Relaxed structures from a DFT study of Sc on C's site at the coherent twin boundary on (111) in C (Fd-3m)

They can include metastable forms and reference structures, such as a clean host or a free molecule. Learned potentials proposed many of the starting structures, and made any amorphous part.

A guest at one site (C431Sc, charge -1), relaxed in r2SCAN:
432
Lattice="7.5515 -4.3599 0 0 8.7197 0 0 0 37.0507" pbc="T T T"
Sc 0.313 0.18 1.374
C 3.795 -2.191 1.521
C 6.275 -2.111 1.545
C 5.04 0.021 1.523
C 3.771 2.176 1.521
C 6.285 2.186 1.524
C 5.036 4.348 1.524
C 0.001 4.381 1.521
C 2.539 4.353 1.523
C 1.31 6.489 1.545
C 2.573 -0.048 1.558
C 1.246 2.251 1.558
C 5.044 -2.903 2.039
C 3.826 -0.729 2.039
C 6.273 -0.673 2.032
C 5.028 1.449 2.029
C 3.77 3.629 2.029
C 1.283 3.676 2.039
C 0.009 5.819 2.039
C 2.555 5.768 2.032
C 2.512 1.45 2.057
C 6.196 3.576 2.081
C 7.508 -2.553 2.202
C 1.544 7.777 2.202
C 5.047 -2.901 3.589
C 3.801 -0.725 3.603
C 6.3 -0.702 3.6
C 0 1.522 3.637
C 2.527 1.458 3.595
C 5.043 1.463 3.589
C 3.789 3.635 3.589
C 6.295 3.633 3.585
C 1.273 3.653 3.603
C 0.012 5.82 3.589
C 2.543 5.806 3.6
C 1.318 7.957 3.637
C 6.303 -3.62 4.107
C 5.052 -1.444 4.11
C 1.274 0.734 4.106
C 3.791 0.732 4.107
C 6.302 0.74 4.107
C 2.53 2.916 4.107
C 5.043 2.911 4.121
C 1.276 5.096 4.11
C 3.793 5.086 4.107
C 0.017 7.267 4.107
C 2.558 -1.464 4.161
C 0.012 2.947 4.161
C 6.304 -3.625 5.649
C 1.272 0.734 5.648
C 0.014 7.271 5.649
C 2.552 -1.459 5.678
C 5.052 -1.447 5.655
C 3.789 0.733 5.651
C 6.305 0.739 5.653
C 0.013 2.938 5.678
C 2.53 2.914 5.651
C 5.042 2.91 5.656
C 1.273 5.097 5.655
C 3.793 5.09 5.653
C 3.8 -2.179 6.18
C 6.308 -2.169 6.171
C 0.013 0.007 6.16
C 2.534 0.005 6.168
C 5.048 0.008 6.165
C 1.272 2.191 6.168
C 3.787 2.186 6.168
C 6.305 2.188 6.166
C 0.013 4.379 6.18
C 2.532 4.367 6.165
C 5.048 4.365 6.166
C 1.276 6.546 6.171
C 3.795 -2.177 7.711
C 6.306 -2.173 7.707
C 0.013 0.007 7.701
C 2.531 0.007 7.705
C 5.047 0.007 7.704
C 1.272 2.187 7.705
C 3.787 2.185 7.705
C 6.305 2.187 7.705
C 0.013 4.374 7.711
C 2.531 4.366 7.704
C 5.048 4.366 7.705
C 1.272 6.546 7.707
C 5.049 -2.902 8.226
C 1.271 -0.72 8.22
C 3.79 -0.721 8.222
C 6.306 -0.718 8.223
C 0.013 1.46 8.22
C 2.53 1.46 8.223
C 5.046 1.46 8.221
C 1.271 3.641 8.222
C 3.788 3.639 8.221
C 6.305 3.64 8.22
C 0.012 5.823 8.226
C 2.531 5.819 8.223
C 5.047 -2.902 9.786
C 1.27 -0.721 9.783
C 3.787 -0.721 9.784
C 6.304 -0.721 9.785
C 0.011 1.459 9.783
C 2.528 1.459 9.784
C 5.045 1.459 9.784
C 1.27 3.639 9.784
C 3.787 3.639 9.784
C 6.304 3.639 9.783
C 0.011 5.82 9.786
C 2.528 5.818 9.785
C 3.787 -2.175 10.301
C 6.304 -2.175 10.301
C 0.011 0.005 10.299
C 2.528 0.005 10.3
C 5.045 0.005 10.301
C 1.269 2.185 10.3
C 3.786 2.185 10.3
C 6.303 2.186 10.301
C 0.011 4.366 10.301
C 2.528 4.365 10.301
C 5.045 4.365 10.301
C 1.269 6.546 10.301
C 3.785 -2.175 11.837
C 6.302 -2.175 11.837
C 0.009 0.004 11.836
C 2.526 0.004 11.837
C 5.043 0.005 11.837
C 1.268 2.184 11.837
C 3.785 2.184 11.837
C 6.302 2.185 11.837
C 0.009 4.364 11.837
C 2.526 4.364 11.837
C 5.044 4.364 11.837
C 1.268 6.545 11.837
C 6.302 -3.629 12.35
C 2.526 -1.449 12.35
C 5.043 -1.449 12.35
C 1.267 0.731 12.349
C 3.784 0.731 12.35
C 6.302 0.731 12.35
C 0.009 2.911 12.35
C 2.526 2.911 12.35
C 1.267 5.091 12.35
C 3.785 5.091 12.35
C 0.009 7.271 12.35
C 5.043 2.911 12.35
C 6.3 -3.63 13.887
C 2.524 -1.45 13.887
C 5.042 -1.45 13.887
C 1.266 0.73 13.887
C 3.783 0.73 13.887
C 6.3 0.73 13.887
C 0.007 2.91 13.887
C 2.524 2.91 13.887
C 5.041 2.91 13.887
C 1.266 5.09 13.887
C 3.783 5.09 13.887
C 0.007 7.27 13.887
C 5.041 -2.904 14.4
C 1.265 -0.724 14.4
C 3.783 -0.724 14.4
C 6.3 -0.724 14.4
C 0.007 1.456 14.4
C 2.524 1.456 14.4
C 5.041 1.456 14.4
C 1.265 3.636 14.4
C 3.782 3.636 14.4
C 6.3 3.636 14.4
C 0.007 5.816 14.4
C 2.524 5.816 14.4
C 5.04 -2.904 15.938
C 1.264 -0.724 15.938
C 3.781 -0.724 15.938
C 6.298 -0.724 15.938
C 0.005 1.455 15.938
C 2.522 1.455 15.938
C 5.04 1.455 15.938
C 1.264 3.635 15.938
C 3.781 3.635 15.938
C 6.298 3.635 15.938
C 0.005 5.815 15.938
C 2.522 5.815 15.938
C 3.781 -2.178 16.45
C 6.298 -2.178 16.45
C 0.005 0.002 16.45
C 2.522 0.002 16.45
C 5.039 0.002 16.45
C 1.263 2.182 16.45
C 3.78 2.182 16.45
C 6.298 2.182 16.45
C 0.005 4.362 16.45
C 2.522 4.362 16.45
C 5.039 4.362 16.45
C 1.263 6.542 16.45
C 3.779 -2.179 17.988
C 6.296 -2.179 17.988
C 0.003 0.001 17.988
C 2.52 0.001 17.988
C 5.038 0.001 17.988
C 1.262 2.181 17.988
C 3.779 2.181 17.988
C 6.296 2.181 17.988
C 0.003 4.361 17.988
C 2.52 4.361 17.988
C 5.038 4.361 17.988
C 1.262 6.541 17.988
C 6.296 -3.632 18.501
C 2.52 -1.453 18.501
C 5.037 -1.453 18.501
C 1.261 0.727 18.501
C 3.779 0.727 18.501
C 6.296 0.727 18.501
C 0.003 2.907 18.501
C 2.52 2.907 18.501
C 5.037 2.907 18.501
C 1.261 5.087 18.501
C 3.779 5.087 18.501
C 0.003 7.267 18.501
C 6.294 -3.633 20.038
C 2.518 -1.453 20.038
C 5.036 -1.453 20.038
C 1.26 0.727 20.038
C 3.777 0.727 20.038
C 6.294 0.727 20.038
C 0.001 2.906 20.038
C 2.518 2.906 20.038
C 5.036 2.906 20.038
C 1.26 5.086 20.038
C 3.777 5.086 20.038
C 0.001 7.266 20.038
C 5.035 -2.907 20.551
C 1.259 -0.727 20.551
C 3.777 -0.727 20.551
C 6.294 -0.727 20.551
C 0.001 1.453 20.551
C 2.518 1.453 20.551
C 5.035 1.453 20.551
C 1.259 3.633 20.551
C 3.777 3.633 20.551
C 6.294 3.633 20.551
C 0.001 5.813 20.551
C 2.518 5.813 20.551
C 3.775 -0.728 22.089
C 6.292 -0.728 22.089
C -0.001 1.452 22.089
C 2.516 1.452 22.089
C 5.034 1.452 22.089
C 1.258 3.632 22.089
C 3.775 3.632 22.089
C 6.292 3.632 22.089
C -0.001 5.812 22.089
C 2.516 5.812 22.089
C 5.034 5.812 22.089
C 1.258 7.992 22.089
C 6.292 -2.181 22.601
C 2.516 -0.002 22.601
C 5.033 -0.002 22.601
C 7.55 -0.002 22.601
C 1.257 2.178 22.601
C 3.775 2.178 22.601
C 6.292 2.178 22.601
C 2.516 4.358 22.601
C 5.033 4.358 22.601
C 7.55 4.358 22.601
C 1.257 6.538 22.601
C 3.775 6.538 22.601
C 6.29 -2.182 24.139
C 2.514 -0.002 24.139
C 5.032 -0.002 24.139
C 7.549 -0.002 24.139
C 1.256 2.178 24.139
C 3.773 2.178 24.139
C 6.29 2.178 24.139
C 2.514 4.357 24.139
C 5.032 4.357 24.139
C 7.549 4.357 24.139
C 1.256 6.537 24.139
C 3.773 6.537 24.139
C 5.031 -1.456 24.652
C 7.548 -1.456 24.652
C 1.255 0.724 24.652
C 3.773 0.724 24.652
C 6.29 0.724 24.652
C 2.514 2.904 24.652
C 5.031 2.904 24.652
C 7.548 2.904 24.652
C 1.255 5.084 24.652
C 3.773 5.084 24.652
C 6.29 5.084 24.652
C 2.514 7.264 24.652
C 5.03 -1.457 26.188
C 7.547 -1.457 26.188
C 1.254 0.723 26.188
C 3.771 0.723 26.188
C 6.288 0.723 26.188
C 2.513 2.903 26.188
C 5.03 2.903 26.188
C 7.547 2.903 26.188
C 1.254 5.083 26.188
C 3.771 5.083 26.188
C 6.288 5.083 26.188
C 2.512 7.263 26.188
C 7.546 -2.911 26.704
C 3.771 -0.73 26.704
C 6.288 -0.731 26.704
C 2.512 1.449 26.705
C 5.029 1.449 26.704
C 7.546 1.449 26.705
C 1.254 3.629 26.704
C 3.771 3.629 26.704
C 6.288 3.629 26.704
C 2.512 5.809 26.704
C 5.029 5.809 26.705
C 1.253 7.989 26.704
C 7.545 -2.912 28.266
C 3.769 -0.731 28.266
C 6.286 -0.732 28.266
C 2.51 1.449 28.267
C 5.028 1.448 28.266
C 7.545 1.448 28.267
C 1.252 3.628 28.266
C 3.769 3.629 28.266
C 6.286 3.628 28.266
C 2.51 5.808 28.266
C 5.027 5.808 28.267
C 1.251 7.988 28.266
C 5.026 -1.458 28.782
C 7.544 -1.459 28.782
C 1.251 0.722 28.783
C 3.769 0.722 28.783
C 6.285 0.721 28.783
C 2.51 2.902 28.783
C 5.027 2.902 28.782
C 7.544 2.901 28.783
C 1.251 5.081 28.782
C 3.768 5.082 28.783
C 6.285 5.081 28.783
C 2.509 7.262 28.782
C 5.024 -1.458 30.319
C 7.543 -1.46 30.317
C 1.25 0.721 30.32
C 3.768 0.721 30.32
C 6.284 0.719 30.319
C 2.509 2.901 30.32
C 5.026 2.901 30.318
C 7.543 2.9 30.32
C 1.25 5.079 30.319
C 3.766 5.081 30.319
C 6.283 5.081 30.32
C 2.507 7.261 30.317
C 6.283 -2.185 30.831
C 2.509 -0.006 30.832
C 5.025 -0.006 30.834
C 7.542 -0.01 30.83
C 1.25 2.175 30.832
C 3.769 2.175 30.831
C 6.283 2.172 30.832
C 2.508 4.354 30.834
C 5.023 4.354 30.832
C 7.542 4.354 30.834
C 1.25 6.532 30.831
C 3.763 6.536 30.83
C 6.279 -2.184 32.368
C 2.509 -0.006 32.37
C 5.024 -0.007 32.375
C 7.541 -0.013 32.366
C 1.25 2.175 32.37
C 3.769 2.175 32.369
C 6.282 2.169 32.369
C 2.507 4.353 32.375
C 5.02 4.354 32.369
C 7.541 4.353 32.372
C 1.248 6.529 32.368
C 3.76 6.536 32.366
C 7.54 -2.909 32.88
C 3.765 -0.732 32.888
C 6.281 -0.734 32.887
C 5.024 1.446 32.888
C 7.541 1.432 32.872
C 2.515 1.451 32.877
C 1.249 3.625 32.888
C 3.764 3.627 32.888
C 6.278 3.624 32.88
C 2.506 5.806 32.887
C 5.012 5.813 32.872
C 1.251 7.983 32.88
C 7.535 -2.904 34.413
C 3.765 -0.732 34.434
C 6.28 -0.734 34.432
C 5.023 1.445 34.434
C 7.541 1.425 34.401
C 2.517 1.452 34.41
C 1.249 3.625 34.434
C 3.763 3.626 34.434
C 6.273 3.621 34.411
C 2.505 5.804 34.432
C 5.005 5.816 34.401
C 1.253 7.976 34.413
C 5.021 -1.458 34.945
C 7.539 -1.457 34.945
C 1.269 0.732 34.902
C 3.764 0.72 34.948
C 6.282 0.716 34.944
C 2.506 2.898 34.948
C 5.021 2.898 34.946
C 7.54 2.855 34.896
C 1.249 5.077 34.945
C 3.762 5.081 34.944
C 6.243 5.102 34.896
C 2.509 7.256 34.945
C 1.237 0.714 36.412
C 7.534 2.878 36.417
C 6.26 5.084 36.417
C 5.029 -1.459 36.5
C 7.538 -1.452 36.498
C 3.76 0.719 36.503
C 6.283 0.725 36.497
C 2.504 2.896 36.503
C 5.024 2.9 36.498
C 1.252 5.084 36.5
C 3.77 5.077 36.497
C 2.512 7.253 36.498
C 7.494 4.326 36.607
C 6.292 -2.181 37.014
C 2.503 -0.025 37.014
C 5.027 -0.002 37.017
C 7.544 0.005 37.018
C 1.23 2.179 37.014
C 3.762 2.171 37.019
C 6.284 2.176 37.006
C 2.512 4.353 37.017
C 5.028 4.353 37.006
C 1.258 6.538 37.014
C 3.778 6.529 37.018

A guest at one site (C431Sc, charge -1), relaxed in r2SCAN:
432
Lattice="7.5515 -4.3599 0 0 8.7197 0 0 0 37.0507" pbc="T T T"
Sc 0.001 0.001 0.035
C 3.768 -2.173 1.519
C 6.286 -2.184 1.524
C 2.516 0.011 1.524
C 5.035 0.002 1.521
C 1.266 2.176 1.524
C 3.784 2.186 1.519
C 6.302 2.179 1.524
C 0 4.352 1.519
C 2.518 4.362 1.521
C 5.036 4.371 1.524
C 1.25 6.538 1.524
C 0 0.002 1.919
C 5.03 -2.902 2.038
C 3.773 -0.722 2.037
C 6.293 -0.729 2.037
C 2.522 1.458 2.038
C 5.039 1.457 2.037
C 1.26 3.631 2.037
C 3.78 3.638 2.037
C 0 5.81 2.038
C 2.513 5.817 2.037
C 1.267 -0.729 2.111
C 0 1.464 2.111
C 6.285 3.63 2.111
C 5.032 -2.903 3.589
C 1.292 -0.744 3.633
C 3.778 -0.726 3.59
C 6.293 -0.723 3.59
C 0 1.493 3.633
C 2.521 1.457 3.589
C 5.033 1.454 3.59
C 1.259 3.637 3.59
C 3.775 3.634 3.59
C 6.261 3.616 3.633
C 0 5.811 3.589
C 2.519 5.814 3.59
C 6.285 -3.627 4.12
C 2.533 -1.46 4.13
C 5.035 -1.45 4.102
C 1.267 0.733 4.12
C 3.777 0.727 4.102
C 6.292 0.728 4.102
C 0 2.926 4.13
C 2.517 2.91 4.102
C 5.02 2.9 4.13
C 1.26 5.088 4.102
C 3.775 5.087 4.102
C 0 7.259 4.12
C 5.036 -1.451 5.647
C 3.776 0.728 5.647
C 6.293 0.729 5.647
C 2.517 2.909 5.647
C 1.26 5.089 5.647
C 3.776 5.087 5.647
C 6.289 -3.629 5.653
C 2.528 -1.457 5.66
C 1.263 0.731 5.653
C 0 2.92 5.66
C 5.024 2.902 5.66
C 0 7.264 5.653
C 3.781 -2.181 6.168
C 6.293 -2.175 6.166
C 0 0.002 6.162
C 2.521 0.001 6.166
C 5.035 0.002 6.16
C 1.259 2.185 6.166
C 3.772 2.179 6.168
C 6.291 2.18 6.166
C 0 4.367 6.168
C 2.518 4.362 6.16
C 5.032 4.36 6.166
C 1.262 6.54 6.166
C 3.779 -2.18 7.703
C 6.293 -2.177 7.702
C 0 0.002 7.7
C 2.519 0.002 7.702
C 5.035 0.002 7.7
C 1.259 2.183 7.702
C 3.773 2.18 7.703
C 6.292 2.181 7.702
C 0 4.365 7.703
C 2.518 4.362 7.7
C 5.033 4.361 7.702
C 1.26 6.541 7.702
C 5.036 -2.905 8.22
C 1.26 -0.725 8.217
C 3.777 -0.725 8.218
C 6.293 -0.723 8.218
C 0 1.456 8.217
C 2.517 1.455 8.22
C 5.034 1.455 8.218
C 1.259 3.636 8.218
C 3.775 3.634 8.218
C 6.293 3.635 8.217
C 0 5.816 8.22
C 2.519 5.814 8.218
C 5.035 -2.905 9.781
C 1.259 -0.725 9.78
C 3.777 -0.725 9.78
C 6.293 -0.724 9.78
C 0 1.455 9.78
C 2.517 1.455 9.781
C 5.034 1.455 9.78
C 1.259 3.636 9.78
C 3.776 3.635 9.78
C 6.293 3.635 9.78
C 0 5.816 9.781
C 2.518 5.815 9.78
C 3.776 -2.178 10.297
C 6.294 -2.178 10.297
C 0 0.002 10.296
C 2.518 0.002 10.297
C 5.035 0.002 10.297
C 1.259 2.182 10.297
C 3.776 2.182 10.297
C 6.293 2.182 10.297
C 0 4.362 10.297
C 2.518 4.362 10.297
C 5.035 4.361 10.297
C 1.259 6.542 10.297
C 3.776 -2.178 11.833
C 6.293 -2.178 11.833
C 0 0.002 11.833
C 2.518 0.002 11.833
C 5.035 0.002 11.833
C 1.259 2.182 11.833
C 3.776 2.182 11.833
C 6.293 2.182 11.833
C 0 4.362 11.833
C 2.518 4.362 11.833
C 5.035 4.362 11.833
C 1.259 6.542 11.833
C 6.293 -3.631 12.346
C 2.518 -1.451 12.346
C 5.035 -1.451 12.346
C 1.259 0.728 12.346
C 3.776 0.728 12.346
C 6.293 0.729 12.346
C 0 2.909 12.346
C 2.518 2.908 12.346
C 5.035 2.908 12.346
C 1.259 5.088 12.346
C 3.776 5.088 12.346
C 0 7.268 12.346
C 6.293 -3.631 13.884
C 2.518 -1.451 13.884
C 5.035 -1.451 13.884
C 1.259 0.729 13.884
C 3.776 0.728 13.884
C 6.293 0.729 13.884
C 0 2.908 13.884
C 2.518 2.908 13.884
C 5.035 2.908 13.884
C 1.259 5.088 13.884
C 3.776 5.088 13.884
C 0 7.268 13.884
C 5.035 -2.905 14.396
C 1.259 -0.725 14.396
C 3.776 -0.725 14.396
C 6.293 -0.725 14.396
C 0 1.455 14.396
C 2.518 1.455 14.396
C 5.035 1.455 14.396
C 1.259 3.635 14.396
C 3.776 3.635 14.396
C 6.293 3.635 14.396
C 0 5.815 14.396
C 2.518 5.815 14.396
C 5.035 -2.905 15.934
C 1.259 -0.725 15.934
C 3.776 -0.725 15.934
C 6.293 -0.725 15.934
C 0 1.455 15.934
C 2.518 1.455 15.934
C 5.035 1.455 15.934
C 1.259 3.635 15.934
C 3.776 3.635 15.934
C 6.293 3.635 15.934
C 0 5.815 15.934
C 2.518 5.815 15.934
C 3.776 -2.178 16.447
C 6.293 -2.178 16.447
C 0 0.002 16.447
C 2.518 0.002 16.447
C 5.035 0.002 16.447
C 1.259 2.182 16.447
C 3.776 2.182 16.447
C 6.293 2.182 16.447
C 0 4.362 16.447
C 2.518 4.362 16.447
C 5.035 4.362 16.447
C 1.259 6.542 16.447
C 3.776 -2.178 17.985
C 6.293 -2.178 17.985
C 0 0.002 17.985
C 2.518 0.002 17.985
C 5.035 0.002 17.985
C 1.259 2.182 17.985
C 3.776 2.182 17.985
C 6.293 2.182 17.985
C 0 4.362 17.985
C 2.518 4.362 17.985
C 5.035 4.362 17.985
C 1.259 6.542 17.985
C 6.293 -3.631 18.498
C 2.518 -1.451 18.498
C 5.035 -1.451 18.498
C 1.259 0.729 18.498
C 3.776 0.729 18.498
C 6.293 0.729 18.498
C 0 2.908 18.498
C 2.518 2.908 18.498
C 5.035 2.908 18.498
C 1.259 5.088 18.498
C 3.776 5.088 18.498
C 0 7.268 18.498
C 6.293 -3.631 20.035
C 2.518 -1.451 20.035
C 5.035 -1.451 20.035
C 1.259 0.729 20.035
C 3.776 0.729 20.035
C 6.293 0.729 20.035
C 0 2.908 20.035
C 2.518 2.908 20.035
C 5.035 2.908 20.035
C 1.259 5.088 20.035
C 3.776 5.088 20.035
C 0 7.268 20.035
C 5.035 -2.905 20.548
C 1.259 -0.725 20.548
C 3.776 -0.725 20.548
C 6.293 -0.725 20.548
C 0 1.455 20.548
C 2.518 1.455 20.548
C 5.035 1.455 20.548
C 1.259 3.635 20.548
C 3.776 3.635 20.548
C 6.293 3.635 20.548
C 0 5.815 20.548
C 2.518 5.815 20.548
C 5.035 -2.905 22.086
C 1.259 -0.725 22.086
C 3.776 -0.725 22.086
C 6.293 -0.725 22.086
C 0 1.455 22.086
C 2.518 1.455 22.086
C 5.035 1.455 22.086
C 1.259 3.635 22.086
C 3.776 3.635 22.086
C 6.293 3.635 22.086
C 0 5.815 22.086
C 2.518 5.815 22.086
C 3.776 -2.178 22.599
C 6.293 -2.178 22.599
C 0 0.002 22.599
C 2.518 0.002 22.599
C 5.035 0.002 22.599
C 1.259 2.182 22.599
C 3.776 2.182 22.599
C 6.293 2.182 22.599
C 0 4.362 22.599
C 2.518 4.362 22.599
C 5.035 4.362 22.599
C 1.259 6.542 22.599
C 3.776 -2.178 24.136
C 6.293 -2.178 24.136
C 0 0.002 24.136
C 2.518 0.002 24.136
C 5.035 0.002 24.136
C 1.259 2.182 24.136
C 3.776 2.182 24.136
C 6.293 2.182 24.136
C 0 4.362 24.136
C 2.518 4.362 24.136
C 5.035 4.362 24.136
C 1.259 6.542 24.136
C 6.293 -3.631 24.649
C 2.518 -1.451 24.649
C 5.035 -1.451 24.649
C 1.259 0.729 24.649
C 3.776 0.729 24.649
C 6.293 0.729 24.649
C 0 2.908 24.649
C 2.518 2.908 24.649
C 5.035 2.908 24.649
C 1.259 5.088 24.649
C 3.776 5.088 24.649
C 0 7.268 24.649
C 6.293 -3.631 26.186
C 2.517 -1.451 26.186
C 5.035 -1.451 26.186
C 1.259 0.728 26.186
C 3.776 0.729 26.186
C 6.293 0.729 26.186
C 0 2.908 26.186
C 2.518 2.908 26.186
C 5.035 2.909 26.186
C 1.259 5.088 26.186
C 3.776 5.088 26.186
C 0 7.268 26.186
C 5.035 -2.905 26.702
C 1.259 -0.725 26.702
C 3.776 -0.725 26.702
C 6.293 -0.725 26.702
C 0 1.455 26.702
C 2.518 1.455 26.702
C 5.035 1.455 26.702
C 1.259 3.635 26.702
C 3.776 3.635 26.702
C 6.294 3.635 26.702
C 0 5.815 26.702
C 2.518 5.815 26.702
C 5.035 -2.905 28.265
C 1.259 -0.724 28.264
C 3.776 -0.725 28.264
C 6.293 -0.725 28.264
C 0 1.455 28.264
C 2.518 1.455 28.265
C 5.035 1.455 28.264
C 1.259 3.635 28.264
C 3.776 3.635 28.264
C 6.294 3.635 28.264
C 0 5.815 28.265
C 2.517 5.815 28.264
C 6.294 -3.632 28.782
C 2.516 -1.451 28.779
C 5.035 -1.451 28.781
C 1.259 0.728 28.782
C 3.777 0.729 28.781
C 6.293 0.728 28.781
C 0 2.907 28.779
C 2.518 2.909 28.781
C 5.036 2.909 28.779
C 1.259 5.088 28.781
C 3.776 5.088 28.781
C 0 7.269 28.782
C 6.293 -3.631 30.32
C 2.516 -1.45 30.314
C 5.034 -1.451 30.317
C 1.259 0.728 30.32
C 3.777 0.729 30.317
C 6.293 0.727 30.317
C 0 2.906 30.314
C 2.519 2.909 30.317
C 5.037 2.91 30.314
C 1.259 5.087 30.317
C 3.775 5.089 30.317
C 0 7.268 30.32
C 3.771 -2.175 30.826
C 6.293 -2.178 30.831
C 0 0.002 30.836
C 2.518 0.002 30.831
C 5.035 0.002 30.832
C 1.259 2.182 30.831
C 3.781 2.185 30.826
C 6.293 2.182 30.831
C 0 4.356 30.826
C 2.518 4.362 30.832
C 5.035 4.362 30.831
C 1.259 6.542 30.831
C 3.768 -2.173 32.36
C 6.29 -2.177 32.369
C 0 0.002 32.379
C 2.52 0.004 32.369
C 5.035 0.002 32.372
C 1.262 2.183 32.369
C 3.784 2.186 32.36
C 6.294 2.178 32.369
C 0 4.352 32.36
C 2.518 4.362 32.372
C 5.032 4.364 32.369
C 1.258 6.538 32.369
C 5.018 -2.895 32.866
C 1.261 -0.726 32.89
C 3.774 -0.722 32.884
C 6.292 -0.728 32.884
C 0 1.457 32.89
C 2.535 1.465 32.866
C 5.038 1.456 32.884
C 1.26 3.632 32.884
C 3.778 3.638 32.884
C 6.292 3.634 32.89
C 0 5.795 32.866
C 2.514 5.816 32.884
C 5.012 -2.892 34.388
C 1.264 -0.728 34.432
C 3.776 -0.72 34.429
C 6.29 -0.728 34.429
C 0 1.461 34.432
C 2.54 1.468 34.388
C 5.039 1.453 34.429
C 1.263 3.632 34.429
C 3.777 3.64 34.429
C 6.288 3.632 34.432
C 0 5.789 34.388
C 2.513 5.813 34.429
C 6.249 -3.606 34.918
C 2.517 -1.451 34.947
C 5.025 -1.444 34.94
C 3.787 0.733 34.94
C 6.292 0.717 34.94
C 1.304 0.754 34.918
C 0 2.908 34.947
C 2.527 2.916 34.94
C 5.035 2.909 34.947
C 1.261 5.077 34.94
C 3.765 5.093 34.94
C 0 7.217 34.918
C 6.027 -3.477 36.373
C 1.526 0.883 36.373
C 0 6.96 36.373
C 2.513 -1.449 36.494
C 5.01 -1.418 36.505
C 3.818 0.733 36.505
C 6.276 0.69 36.505
C 0 2.903 36.494
C 2.542 2.942 36.505
C 5.04 2.911 36.494
C 1.276 5.05 36.505
C 3.735 5.093 36.505
C 3.762 -2.17 37.016
C 6.249 -2.152 36.997
C 2.562 0.027 36.997
C 5.035 0.002 37.014
C 6.293 2.13 36.997
C 1.303 2.208 36.997
C 3.791 2.19 37.016
C 0 4.345 37.016
C 2.518 4.362 37.014
C 4.99 4.387 36.997
C 1.259 6.49 36.997
